Relaxed structures from a DFT study of the fcc Ir(111) / one sheet of h-BN / fcc Ir(111) junction

They can include metastable forms and reference structures, such as a clean host or a free molecule. Learned potentials proposed many of the starting structures, and made any amorphous part.

The stack (B16Ir130N16), relaxed in r2SCAN+rVV10 under constraints:
162
Lattice="9.8884 0 0 -4.9442 8.5636 0 0 0 38" pbc="T T F"
Ir 5.705 0.22 6.5
Ir 3.043 0.878 6.5
Ir 0.38 1.537 6.5
Ir 7.606 2.196 6.5
Ir 4.944 2.855 6.5
Ir 2.282 3.513 6.5
Ir -0.38 4.172 6.5
Ir 6.846 4.831 6.5
Ir 4.184 5.49 6.5
Ir 1.521 6.148 6.5
Ir -1.141 6.807 6.5
Ir -3.803 7.466 6.5
Ir 3.423 8.124 6.5
Ir 1.521 0.439 8.7
Ir 8.747 1.098 8.7
Ir 6.085 1.757 8.7
Ir 3.423 2.415 8.7
Ir 0.761 3.074 8.7
Ir -1.902 3.733 8.7
Ir 5.325 4.392 8.7
Ir 2.662 5.05 8.7
Ir 0 5.709 8.7
Ir -2.662 6.368 8.7
Ir 4.564 7.027 8.7
Ir 1.902 7.685 8.7
Ir -0.761 8.344 8.7
Ir 7.226 0.657 10.889
Ir 4.564 1.317 10.892
Ir 1.902 1.976 10.893
Ir -0.76 2.634 10.889
Ir 6.465 3.293 10.889
Ir 3.803 3.952 10.892
Ir 1.142 4.61 10.892
Ir -1.521 5.269 10.892
Ir 5.704 5.928 10.893
Ir 3.042 6.585 10.892
Ir 0.381 7.244 10.893
Ir -2.282 7.904 10.896
Ir -4.944 8.563 10.892
Ir 5.704 0.219 13.083
Ir 3.043 0.88 13.087
Ir 0.38 1.534 13.084
Ir 7.607 2.194 13.079
Ir 4.946 2.859 13.086
Ir 2.286 3.515 13.096
Ir -0.376 4.165 13.087
Ir 6.848 4.83 13.083
Ir 4.179 5.49 13.096
Ir 1.522 6.141 13.096
Ir -1.138 6.803 13.087
Ir -3.806 7.463 13.087
Ir 3.417 8.121 13.087
Ir 1.524 0.436 15.24
Ir 8.745 1.099 15.232
Ir 6.087 1.756 15.231
Ir 3.436 2.407 15.245
Ir 0.763 3.059 15.241
Ir -1.904 3.729 15.232
Ir 5.334 4.4 15.24
Ir -0.015 5.7 15.245
Ir -2.664 6.371 15.24
Ir 4.564 7.042 15.245
Ir 1.888 7.689 15.241
Ir -0.765 8.341 15.24
Ir 2.662 5.05 15.273
N 2.655 5.057 18.144
B 1.413 4.343 18.275
B 3.894 4.338 18.282
B 2.659 6.49 18.281
N 1.418 2.918 18.387
N 3.889 2.909 18.374
N 0.178 5.061 18.374
N 5.124 5.054 18.403
N 1.422 7.198 18.384
N 3.897 7.2 18.39
B 6.369 0.061 18.493
B 8.838 0.064 18.503
N 7.604 0.775 18.495
B 0.181 2.208 18.5
B 2.653 2.201 18.472
B 5.127 2.198 18.49
B 7.599 2.203 18.519
N -1.055 2.92 18.496
N 6.36 2.912 18.495
B -1.057 4.345 18.496
B 6.359 4.338 18.506
B 0.183 6.486 18.471
B 5.127 6.483 18.492
N 0.185 0.782 18.593
N 5.131 0.77 18.573
N -2.296 5.055 18.59
B 1.417 0.066 18.669
B 3.896 0.06 18.654
N 2.659 0.781 18.681
B -2.292 6.48 18.668
N -3.534 7.197 18.701
N -1.049 7.191 18.679
Ir 5.725 0.205 21.744
Ir 3.051 0.864 21.73
Ir 0.387 1.51 21.742
Ir 4.96 2.836 21.746
Ir 2.295 3.494 21.741
Ir -0.357 4.147 21.746
Ir 6.872 4.799 21.743
Ir 4.198 5.458 21.74
Ir 1.545 6.125 21.741
Ir -1.111 6.788 21.731
Ir -3.788 7.429 21.728
Ir 3.436 8.094 21.746
Ir 7.624 2.171 21.752
Ir 7.244 0.632 23.9
Ir 4.576 1.292 23.893
Ir 1.917 1.951 23.893
Ir -0.741 2.609 23.899
Ir 6.484 3.27 23.899
Ir 3.82 3.927 23.898
Ir 1.16 4.588 23.898
Ir -1.499 5.25 23.893
Ir 5.724 5.902 23.893
Ir 3.062 6.56 23.898
Ir 0.4 7.222 23.894
Ir -2.264 7.88 23.886
Ir -4.923 8.533 23.892
Ir 1.54 0.413 26.091
Ir 8.766 1.071 26.09
Ir 6.102 1.733 26.09
Ir 3.44 2.391 26.091
Ir 0.779 3.049 26.091
Ir -1.882 3.709 26.09
Ir 5.343 4.367 26.091
Ir 2.681 5.026 26.092
Ir 0.019 5.685 26.091
Ir -2.643 6.344 26.09
Ir 4.583 7.001 26.091
Ir 1.919 7.66 26.091
Ir -0.744 8.32 26.091
Ir 5.723 0.196 28.282
Ir 3.061 0.854 28.282
Ir 0.399 1.513 28.282
Ir 7.625 2.172 28.282
Ir 4.963 2.831 28.282
Ir 2.3 3.489 28.282
Ir -0.362 4.148 28.282
Ir 6.864 4.807 28.282
Ir 4.202 5.466 28.282
Ir 1.54 6.124 28.282
Ir -1.123 6.783 28.282
Ir -3.785 7.442 28.282
Ir 3.441 8.101 28.282
Ir 7.244 0.635 30.482
Ir 4.582 1.294 30.482
Ir 1.92 1.952 30.482
Ir -0.742 2.611 30.482
Ir 6.484 3.27 30.482
Ir 3.822 3.929 30.482
Ir 1.159 4.587 30.482
Ir -1.503 5.246 30.482
Ir 5.723 5.905 30.482
Ir 3.061 6.564 30.482
Ir 0.399 7.222 30.482
Ir -2.264 7.881 30.482
Ir -4.926 8.54 30.482

The stack (B16Ir130N16), relaxed in r2SCAN+rVV10 under constraints:
162
Lattice="9.8884 0 0 -4.9442 8.5636 0 0 0 38" pbc="T T F"
Ir 5.705 0.22 6.5
Ir 3.043 0.878 6.5
Ir 0.38 1.537 6.5
Ir 7.606 2.196 6.5
Ir 4.944 2.855 6.5
Ir 2.282 3.513 6.5
Ir -0.38 4.172 6.5
Ir 6.846 4.831 6.5
Ir 4.184 5.49 6.5
Ir 1.521 6.148 6.5
Ir -1.141 6.807 6.5
Ir -3.803 7.466 6.5
Ir 3.423 8.124 6.5
Ir 1.521 0.439 8.7
Ir 8.747 1.098 8.7
Ir 6.085 1.757 8.7
Ir 3.423 2.415 8.7
Ir 0.761 3.074 8.7
Ir -1.902 3.733 8.7
Ir 5.325 4.392 8.7
Ir 2.662 5.05 8.7
Ir 0 5.709 8.7
Ir -2.662 6.368 8.7
Ir 4.564 7.027 8.7
Ir 1.902 7.685 8.7
Ir -0.761 8.344 8.7
Ir 7.227 0.657 10.893
Ir 4.564 1.316 10.895
Ir 1.901 1.975 10.892
Ir -0.761 2.633 10.89
Ir 6.466 3.293 10.893
Ir 3.804 3.952 10.893
Ir 1.142 4.61 10.888
Ir -1.522 5.269 10.889
Ir 5.705 5.928 10.893
Ir 3.044 6.586 10.892
Ir 0.38 7.245 10.89
Ir -2.283 7.904 10.892
Ir 4.944 8.562 10.892
Ir 5.708 0.215 13.087
Ir 3.039 0.876 13.089
Ir 0.373 1.534 13.089
Ir 7.606 2.194 13.086
Ir 4.944 2.855 13.086
Ir 2.28 3.51 13.084
Ir -0.382 4.171 13.079
Ir 6.847 4.835 13.087
Ir 4.187 5.491 13.094
Ir 1.524 6.143 13.084
Ir -1.139 6.807 13.083
Ir -3.805 7.468 13.095
Ir 3.426 8.117 13.096
Ir 1.52 0.456 15.249
Ir 8.731 1.098 15.246
Ir 6.078 1.754 15.241
Ir 3.425 2.418 15.241
Ir 0.756 3.079 15.234
Ir -1.903 3.732 15.234
Ir 5.334 4.381 15.243
Ir 2.664 5.039 15.237
Ir -0.001 5.707 15.23
Ir -2.651 6.373 15.241
Ir 1.891 7.675 15.243
Ir -0.76 8.349 15.238
Ir 4.569 7.02 15.268
N 4.729 7.043 18.176
B 4.733 8.479 18.246
N 1.031 0.627 18.315
N 8.44 0.628 18.342
B 3.49 6.333 18.329
B 5.969 6.326 18.317
N -2.686 7.042 18.368
N 2.254 7.052 18.381
B -2.682 8.473 18.424
B 2.257 8.478 18.445
B 1.029 2.054 18.457
B 8.445 2.052 18.475
N -0.206 2.765 18.47
B -0.21 4.193 18.52
B 2.259 4.199 18.543
B 7.206 4.19 18.543
N -1.449 4.902 18.51
N 1.024 4.911 18.512
N 3.497 4.913 18.486
N 5.967 4.903 18.471
B -1.451 6.329 18.484
B 1.02 6.336 18.492
N -0.219 7.047 18.54
N 3.487 0.623 18.628
N 5.969 0.62 18.642
N 2.261 2.77 18.589
N 7.21 2.759 18.614
B 4.731 4.196 18.574
B -0.216 8.471 18.613
B 3.493 2.053 18.668
B 5.972 2.05 18.682
N 4.734 2.771 18.76
Ir 5.684 0.209 21.737
Ir 3.007 0.852 21.737
Ir 0.347 1.522 21.746
Ir 7.581 2.197 21.74
Ir 4.902 2.85 21.722
Ir 2.237 3.499 21.745
Ir 6.806 4.83 21.746
Ir 4.138 5.488 21.741
Ir 1.487 6.141 21.75
Ir -1.174 6.791 21.748
Ir -3.842 7.452 21.743
Ir 3.395 8.118 21.742
Ir -0.415 4.164 21.753
Ir 1.487 0.431 23.896
Ir 8.707 1.092 23.896
Ir 6.047 1.752 23.889
Ir 3.388 2.403 23.891
Ir 0.722 3.064 23.901
Ir -1.941 3.728 23.9
Ir 5.286 4.38 23.891
Ir 2.626 5.036 23.897
Ir -0.034 5.7 23.904
Ir -2.695 6.361 23.899
Ir 4.528 7.016 23.899
Ir 1.867 7.676 23.897
Ir -0.79 8.337 23.894
Ir 7.189 0.65 26.091
Ir 4.528 1.309 26.091
Ir 1.866 1.967 26.092
Ir -0.797 2.625 26.094
Ir 6.429 3.284 26.092
Ir 3.768 3.943 26.091
Ir 1.106 4.602 26.095
Ir -1.558 5.26 26.095
Ir 5.669 5.919 26.091
Ir 3.007 6.578 26.091
Ir 0.344 7.237 26.094
Ir -2.318 7.896 26.091
Ir 4.908 8.555 26.089
Ir 5.669 0.209 28.283
Ir 3.007 0.868 28.283
Ir 0.344 1.527 28.283
Ir 7.571 2.185 28.283
Ir 4.908 2.844 28.283
Ir 2.246 3.503 28.283
Ir -0.416 4.162 28.283
Ir 6.81 4.82 28.283
Ir 4.148 5.479 28.283
Ir 1.485 6.138 28.283
Ir -1.177 6.797 28.283
Ir -3.839 7.455 28.283
Ir 3.387 8.114 28.283
Ir 1.485 0.429 30.484
Ir 8.711 1.087 30.484
Ir 6.049 1.746 30.484
Ir 3.387 2.405 30.484
Ir 0.725 3.064 30.484
Ir -1.938 3.722 30.484
Ir 5.289 4.381 30.484
Ir 2.626 5.04 30.484
Ir -0.036 5.699 30.484
Ir -2.698 6.357 30.484
Ir 4.528 7.016 30.484
Ir 1.866 7.675 30.484
Ir -0.797 8.334 30.484

The stack (B16Ir130N16), relaxed in r2SCAN+rVV10 under constraints:
162
Lattice="9.8884 0 0 -4.9442 8.5636 0 0 0 38" pbc="T T F"
Ir 5.705 0.22 6.5
Ir 3.043 0.878 6.5
Ir 0.38 1.537 6.5
Ir 7.606 2.196 6.5
Ir 4.944 2.855 6.5
Ir 2.282 3.513 6.5
Ir -0.38 4.172 6.5
Ir 6.846 4.831 6.5
Ir 4.184 5.49 6.5
Ir 1.521 6.148 6.5
Ir -1.141 6.807 6.5
Ir -3.803 7.466 6.5
Ir 3.423 8.124 6.5
Ir 1.521 0.439 8.7
Ir 8.747 1.098 8.7
Ir 6.085 1.757 8.7
Ir 3.423 2.415 8.7
Ir 0.761 3.074 8.7
Ir -1.902 3.733 8.7
Ir 5.325 4.392 8.7
Ir 2.662 5.05 8.7
Ir 0 5.709 8.7
Ir -2.662 6.368 8.7
Ir 4.564 7.027 8.7
Ir 1.902 7.685 8.7
Ir -0.761 8.344 8.7
Ir 7.227 0.657 10.894
Ir 4.563 1.316 10.894
Ir 1.901 1.975 10.891
Ir -0.761 2.633 10.89
Ir 6.466 3.293 10.894
Ir 3.804 3.952 10.891
Ir 1.141 4.61 10.888
Ir -1.522 5.269 10.891
Ir 5.705 5.928 10.892
Ir 3.044 6.586 10.891
Ir 0.38 7.245 10.891
Ir -2.283 7.904 10.892
Ir -4.944 8.562 10.892
Ir 5.706 0.217 13.085
Ir 3.035 0.876 13.091
Ir 0.376 1.534 13.087
Ir 7.607 2.196 13.085
Ir 4.943 2.853 13.085
Ir 2.28 3.51 13.081
Ir -0.38 4.173 13.081
Ir 6.849 4.836 13.092
Ir 4.187 5.486 13.089
Ir 1.524 6.145 13.082
Ir -1.141 6.809 13.087
Ir -3.804 7.464 13.096
Ir 3.427 8.117 13.092
Ir 8.733 1.096 15.24
Ir 6.085 1.755 15.242
Ir 3.423 2.42 15.238
Ir 0.755 3.077 15.231
Ir -1.896 3.729 15.238
Ir 5.333 4.379 15.241
Ir 2.661 5.042 15.232
Ir 0.004 5.711 15.231
Ir 1.894 7.681 15.239
Ir -0.756 8.357 15.241
Ir 1.511 0.449 15.254
Ir -2.651 6.372 15.255
Ir 4.559 7.013 15.257
N -2.602 6.751 18.246
N 4.805 6.759 18.234
N 1.109 0.339 18.259
B 6.046 6.037 18.287
B -2.598 8.185 18.309
B 4.808 8.189 18.298
B 1.11 1.764 18.421
B -1.369 6.037 18.411
B 3.57 6.047 18.401
N 3.574 0.334 18.496
N 8.521 0.332 18.482
N -0.127 2.471 18.503
N 2.345 2.478 18.503
B -0.129 3.9 18.522
B 2.34 3.907 18.523
N -1.369 4.61 18.485
N 1.103 4.616 18.517
N 3.577 4.623 18.492
N 6.048 4.616 18.459
B 1.1 6.041 18.525
N -0.14 6.754 18.511
N 2.335 6.76 18.493
B 3.576 1.763 18.575
B 8.526 1.759 18.565
B 4.811 3.908 18.555
B 7.285 3.901 18.551
B -0.137 8.18 18.58
B 2.339 8.183 18.569
N 6.043 0.329 18.719
B 6.048 1.762 18.721
N 4.811 2.482 18.708
N 7.29 2.473 18.698
Ir 5.715 0.208 21.728
Ir 3.039 0.861 21.742
Ir 0.388 1.536 21.745
Ir 7.61 2.206 21.731
Ir 4.932 2.849 21.729
Ir 6.838 4.837 21.742
Ir 4.178 5.492 21.744
Ir 1.527 6.143 21.75
Ir -1.141 6.795 21.744
Ir -3.802 7.462 21.74
Ir 3.437 8.125 21.742
Ir 2.278 3.508 21.75
Ir -0.38 4.173 21.75
Ir 1.519 0.438 23.898
Ir 8.743 1.101 23.892
Ir 6.085 1.755 23.888
Ir 3.422 2.409 23.895
Ir 0.758 3.073 23.902
Ir -1.904 3.733 23.896
Ir 5.323 4.383 23.891
Ir 2.663 5.045 23.901
Ir 0.003 5.709 23.901
Ir -2.66 6.367 23.897
Ir 4.564 7.022 23.898
Ir 1.905 7.685 23.895
Ir -0.754 8.343 23.891
Ir 7.225 0.656 26.09
Ir 4.564 1.315 26.09
Ir 1.902 1.973 26.093
Ir -0.761 2.632 26.093
Ir 6.466 3.291 26.09
Ir 3.804 3.949 26.092
Ir 1.141 4.609 26.095
Ir -1.521 5.267 26.093
Ir 5.705 5.925 26.089
Ir 3.043 6.585 26.092
Ir 0.38 7.244 26.092
Ir -2.281 7.903 26.089
Ir 4.944 8.561 26.089
Ir 5.705 0.216 28.283
Ir 3.043 0.875 28.283
Ir 0.38 1.533 28.283
Ir 7.607 2.192 28.283
Ir 4.944 2.851 28.283
Ir 2.282 3.51 28.283
Ir -0.38 4.168 28.283
Ir 6.846 4.827 28.283
Ir 4.184 5.486 28.283
Ir 1.521 6.145 28.283
Ir -1.141 6.803 28.283
Ir -3.803 7.462 28.283
Ir 3.423 8.121 28.283
Ir 1.521 0.435 30.483
Ir 8.748 1.094 30.483
Ir 6.085 1.753 30.483
Ir 3.423 2.412 30.483
Ir 0.761 3.07 30.483
Ir -1.902 3.729 30.483
Ir 5.325 4.388 30.483
Ir 2.662 5.047 30.483
Ir 0 5.705 30.483
Ir -2.662 6.364 30.483
Ir 4.564 7.023 30.483
Ir 1.902 7.682 30.483
Ir -0.761 8.34 30.483

The stack (B16Ir129N16), relaxed in r2SCAN+rVV10 under constraints:
161
Lattice="9.8884 0 0 -4.9442 8.5636 0 0 0 38" pbc="T T F"
Ir 5.705 0.22 6.5
Ir 3.043 0.878 6.5
Ir 0.38 1.537 6.5
Ir 7.606 2.196 6.5
Ir 4.944 2.855 6.5
Ir 2.282 3.513 6.5
Ir -0.38 4.172 6.5
Ir 6.846 4.831 6.5
Ir 4.184 5.49 6.5
Ir 1.521 6.148 6.5
Ir -1.141 6.807 6.5
Ir -3.803 7.466 6.5
Ir 3.423 8.124 6.5
Ir 1.521 0.439 8.7
Ir 8.747 1.098 8.7
Ir 6.085 1.757 8.7
Ir 3.423 2.415 8.7
Ir 0.761 3.074 8.7
Ir -1.902 3.733 8.7
Ir 5.325 4.392 8.7
Ir 2.662 5.05 8.7
Ir 0 5.709 8.7
Ir -2.662 6.368 8.7
Ir 4.564 7.027 8.7
Ir 1.902 7.685 8.7
Ir -0.761 8.344 8.7
Ir 0.001 0 10.889
Ir 7.224 0.658 10.889
Ir 4.559 1.317 10.892
Ir 1.906 1.98 10.893
Ir -0.759 2.634 10.89
Ir 6.469 3.292 10.887
Ir 3.804 3.947 10.892
Ir 1.14 4.614 10.888
Ir -1.522 5.27 10.898
Ir 5.703 5.927 10.889
Ir 3.041 6.584 10.889
Ir 0.38 7.247 10.89
Ir -2.285 7.901 10.888
Ir 5.677 0.238 13.092
Ir 3.043 0.919 13.132
Ir 0.411 1.55 13.09
Ir 7.6 2.194 13.071
Ir 4.909 2.835 13.133
Ir 2.32 3.493 13.134
Ir -0.379 4.167 13.067
Ir 6.844 4.829 13.066
Ir 4.182 5.457 13.092
Ir 1.526 6.144 13.077
Ir -1.14 6.805 13.066
Ir -3.803 7.468 13.068
Ir 3.422 8.124 13.084
Ir 1.475 0.407 15.204
Ir 8.742 1.134 15.24
Ir 6.137 1.732 15.208
Ir 0.704 3.098 15.21
Ir -1.912 3.719 15.227
Ir 5.379 4.43 15.211
Ir 2.663 5.11 15.213
Ir 0.017 5.703 15.226
Ir -2.67 6.385 15.226
Ir 4.598 7.02 15.246
Ir 1.873 7.664 15.25
Ir -0.756 8.275 15.208
N 2.072 7.413 18.148
B 7.025 0.282 18.196
B 9.502 0.273 18.218
N 3.322 0.987 18.231
N 5.792 0.999 18.216
N 8.266 0.996 18.22
B 3.315 2.416 18.195
N 2.073 3.125 18.226
N 4.55 3.135 18.225
N 3.306 5.267 18.171
B 3.313 6.695 18.162
N 4.559 7.403 18.172
B 2.089 0.272 18.306
B 4.555 0.277 18.288
N 0.85 0.982 18.256
B 0.843 2.412 18.324
B 5.787 2.427 18.306
B 2.07 4.551 18.269
B 4.55 4.558 18.277
B 8.259 2.414 18.442
B 0.844 6.698 18.374
B 5.79 6.698 18.396
N -0.391 3.121 18.529
N 7.019 3.132 18.514
N 0.842 5.267 18.461
N 5.781 5.272 18.484
N -2.859 7.412 18.484
N -0.385 7.417 18.476
B -0.385 4.551 18.636
B 7.014 4.556 18.641
B -1.623 6.708 18.622
N -1.627 5.272 18.824
Ir -0.811 2.629 21.546
Ir 6.395 3.272 21.546
Ir 1.096 4.628 21.549
Ir -1.592 5.277 21.492
Ir 5.616 5.927 21.547
Ir 0.315 7.27 21.546
Ir -2.371 7.924 21.549
Ir 9.815 0.005 21.554
Ir 7.16 0.656 21.553
Ir 4.491 1.324 21.558
Ir 1.839 1.985 21.559
Ir 3.734 3.951 21.557
Ir 2.978 6.596 21.551
Ir 5.638 0.226 23.708
Ir 2.973 0.878 23.709
Ir 0.312 1.541 23.709
Ir 7.547 2.203 23.7
Ir 4.881 2.862 23.707
Ir 2.209 3.522 23.709
Ir -0.452 4.184 23.686
Ir 6.784 4.836 23.686
Ir 4.112 5.495 23.708
Ir 1.448 6.16 23.702
Ir -1.213 6.807 23.687
Ir -3.875 7.463 23.703
Ir 3.354 8.13 23.709
Ir 1.452 0.443 25.898
Ir 8.679 1.104 25.901
Ir 6.018 1.761 25.897
Ir 3.355 2.42 25.893
Ir 0.692 3.081 25.897
Ir -1.969 3.74 25.896
Ir 5.258 4.396 25.897
Ir 2.594 5.057 25.898
Ir -0.07 5.714 25.896
Ir -2.73 6.372 25.896
Ir 4.496 7.031 25.901
Ir 1.833 7.69 25.901
Ir -0.83 8.348 25.897
Ir 9.82 0.004 28.089
Ir 7.158 0.663 28.089
Ir 4.495 1.321 28.089
Ir 1.833 1.98 28.089
Ir -0.829 2.639 28.089
Ir 6.397 3.298 28.089
Ir 3.735 3.956 28.089
Ir 1.072 4.615 28.089
Ir -1.59 5.274 28.089
Ir 5.636 5.933 28.089
Ir 2.974 6.591 28.089
Ir 0.312 7.25 28.089
Ir -2.351 7.909 28.089
Ir 5.636 0.224 30.289
Ir 2.974 0.882 30.289
Ir 0.312 1.541 30.289
Ir 7.538 2.2 30.289
Ir 4.876 2.859 30.289
Ir 2.213 3.517 30.289
Ir -0.449 4.176 30.289
Ir 6.777 4.835 30.289
Ir 4.115 5.493 30.289
Ir 1.453 6.152 30.289
Ir -1.21 6.811 30.289
Ir -3.872 7.47 30.289
Ir 3.354 8.128 30.289

One of the parted halves (B16Ir65N16), relaxed in r2SCAN+rVV10 with the first 26 atoms held:
97
Lattice="9.8884 0 0 -4.9442 8.5636 0 0 0 38" pbc="T T F"
Ir 5.705 0.22 6.5
Ir 3.043 0.878 6.5
Ir 0.38 1.537 6.5
Ir 7.606 2.196 6.5
Ir 4.944 2.855 6.5
Ir 2.282 3.513 6.5
Ir -0.38 4.172 6.5
Ir 6.846 4.831 6.5
Ir 4.184 5.49 6.5
Ir 1.521 6.148 6.5
Ir -1.141 6.807 6.5
Ir -3.803 7.466 6.5
Ir 3.423 8.124 6.5
Ir 1.521 0.439 8.7
Ir 8.747 1.098 8.7
Ir 6.085 1.757 8.7
Ir 3.423 2.415 8.7
Ir 0.761 3.074 8.7
Ir -1.902 3.733 8.7
Ir 5.325 4.392 8.7
Ir 2.662 5.05 8.7
Ir 0 5.709 8.7
Ir -2.662 6.368 8.7
Ir 4.564 7.027 8.7
Ir 1.902 7.685 8.7
Ir -0.761 8.344 8.7
Ir 7.226 0.657 10.892
Ir 4.564 1.317 10.893
Ir 1.901 1.975 10.891
Ir -0.761 2.634 10.891
Ir 6.465 3.293 10.892
Ir 3.803 3.952 10.892
Ir 1.141 4.61 10.891
Ir -1.522 5.269 10.891
Ir 5.704 5.928 10.892
Ir 3.043 6.586 10.892
Ir 0.38 7.245 10.892
Ir -2.283 7.904 10.892
Ir 4.944 8.562 10.892
Ir 5.705 0.217 13.088
Ir 3.04 0.877 13.089
Ir 0.377 1.536 13.088
Ir 7.606 2.196 13.088
Ir 4.945 2.855 13.09
Ir 2.281 3.511 13.088
Ir -0.38 4.171 13.087
Ir 6.847 4.832 13.091
Ir 4.184 5.488 13.093
Ir 1.523 6.144 13.09
Ir -1.142 6.806 13.089
Ir -3.807 7.465 13.093
Ir 3.422 8.121 13.091
Ir 1.517 0.446 15.243
Ir 8.74 1.099 15.242
Ir 6.085 1.755 15.241
Ir 3.424 2.413 15.241
Ir 0.759 3.073 15.24
Ir -1.899 3.734 15.241
Ir 5.331 4.389 15.248
Ir 2.662 5.042 15.245
Ir -0.001 5.708 15.24
Ir -2.66 6.375 15.246
Ir 1.895 7.68 15.243
Ir -0.762 8.347 15.24
Ir 4.559 7.026 15.254
N 5.699 4.749 18.545
B 3.225 6.181 18.542
B 5.703 6.177 18.494
N -2.949 6.89 18.549
N 4.465 6.895 18.462
N 0.76 0.471 18.609
N 8.176 0.472 18.644
B 4.461 4.036 18.594
B 6.937 4.036 18.644
N 3.225 4.754 18.592
B -1.713 6.177 18.641
N 1.993 6.896 18.63
B -2.948 8.321 18.601
B 4.466 8.325 18.554
N 3.229 0.469 18.693
N 5.702 0.471 18.726
B 0.758 1.899 18.697
B 3.227 1.898 18.697
B 5.7 1.898 18.703
B 8.174 1.9 18.703
N -0.478 2.611 18.749
N 1.993 2.613 18.726
N 4.463 2.613 18.691
N 6.936 2.611 18.715
B -0.479 4.038 18.736
B 1.99 4.039 18.686
N -1.717 4.75 18.693
N 0.756 4.754 18.737
B 0.756 6.18 18.689
N -0.48 6.893 18.705
B -0.478 8.32 18.698
B 1.993 8.324 18.655

One of the parted halves (Ir65), relaxed in r2SCAN+rVV10 with the first 26 atoms held:
65
Lattice="9.8884 0 0 -4.9442 8.5636 0 0 0 38" pbc="T T F"
Ir 5.723 0.196 28.282
Ir 3.061 0.854 28.282
Ir 0.399 1.513 28.282
Ir 7.625 2.172 28.282
Ir 4.963 2.831 28.282
Ir 2.3 3.489 28.282
Ir -0.362 4.148 28.282
Ir 6.864 4.807 28.282
Ir 4.202 5.466 28.282
Ir 1.54 6.124 28.282
Ir -1.123 6.783 28.282
Ir -3.785 7.442 28.282
Ir 3.441 8.101 28.282
Ir 7.244 0.635 30.482
Ir 4.582 1.294 30.482
Ir 1.92 1.952 30.482
Ir -0.742 2.611 30.482
Ir 6.484 3.27 30.482
Ir 3.822 3.929 30.482
Ir 1.159 4.587 30.482
Ir -1.503 5.246 30.482
Ir 5.723 5.905 30.482
Ir 3.061 6.564 30.482
Ir 0.399 7.222 30.482
Ir -2.264 7.881 30.482
Ir -4.926 8.54 30.482
Ir 5.723 0.195 21.743
Ir 3.062 0.854 21.743
Ir 0.399 1.512 21.744
Ir 7.626 2.171 21.743
Ir 4.963 2.829 21.743
Ir 2.3 3.488 21.743
Ir -0.361 4.147 21.743
Ir 6.865 4.805 21.744
Ir 4.203 5.465 21.743
Ir 1.54 6.123 21.743
Ir -1.121 6.782 21.743
Ir -3.784 7.44 21.744
Ir 3.444 8.1 21.743
Ir 7.245 0.633 23.893
Ir 4.582 1.291 23.894
Ir 1.921 1.95 23.894
Ir -0.742 2.609 23.893
Ir 6.484 3.267 23.893
Ir 3.822 3.927 23.893
Ir 1.159 4.585 23.893
Ir -1.502 5.244 23.894
Ir 5.723 5.903 23.894
Ir 3.061 6.562 23.893
Ir 0.4 7.22 23.894
Ir -2.262 7.879 23.893
Ir -4.925 8.538 23.894
Ir 1.539 0.414 26.093
Ir 8.766 1.073 26.093
Ir 6.103 1.732 26.093
Ir 3.441 2.39 26.093
Ir 0.779 3.05 26.093
Ir -1.883 3.708 26.093
Ir 5.343 4.366 26.092
Ir 2.68 5.025 26.092
Ir 0.018 5.684 26.093
Ir -2.644 6.343 26.093
Ir 4.582 7.001 26.093
Ir 1.92 7.66 26.092
Ir -0.742 8.319 26.093
